Relaxed structures: Li2MoBr6

In Li2MoBr6, every Li atom was replaced by Na, K or Cu. Each began in the structure of Li2MoBr6, and the atoms and the lattice relaxed within its symmetry.

Li2MoBr6 (R-3), spin-polarized, relaxed in rVV10:
{"group": "R-3", "cell": {"a": 6.61, "c": 18.111}, "sites": [["Br", "18f", 0.003, 0.3202, 0.0827], ["Li", "6c", 0, 0, 0.3318], ["Mo", "3a", 0, 0, 0]]}

Na2MoBr6 (R-3), spin-polarized, relaxed in rVV10:
{"group": "R-3", "cell": {"a": 7.08, "c": 17.695}, "sites": [["Br", "18f", 0.0221, 0.6347, 0.7523], ["Mo", "3a", 0, 0, 0], ["Na", "6c", 0, 0, 0.315]]}

K2MoBr6 (R-3), spin-polarized, unstable to distortion according to a learned potential, relaxed in rVV10:
{"group": "R-3", "cell": {"a": 7.353, "c": 17.643}, "sites": [["Br", "18f", 0.006, 0.5486, 0.7503], ["K", "6c", 0, 0, 0.2528], ["Mo", "3a", 0, 0, 0]]}

Cu2MoBr6 (R-3), spin-polarized, unstable to distortion according to a learned potential, relaxed in r2SCAN+rVV10:
{"group": "R-3", "cell": {"a": 6.472, "c": 18.369}, "sites": [["Br", "18f", 0.0005, 0.3306, 0.0801], ["Cu", "6c", 0, 0, 0.3333], ["Mo", "3a", 0, 0, 0]]}

Cu2MoBr6 (R-3), spin-polarized, unstable to distortion according to a learned potential, relaxed in rVV10 (doubtful):
{"group": "R-3", "cell": {"a": 6.616, "c": 17.938}, "sites": [["Br", "18f", 0.0017, 0.6752, 0.0823], ["Cu", "6c", 0, 0, 0.3326], ["Mo", "3a", 0, 0, 0]]}
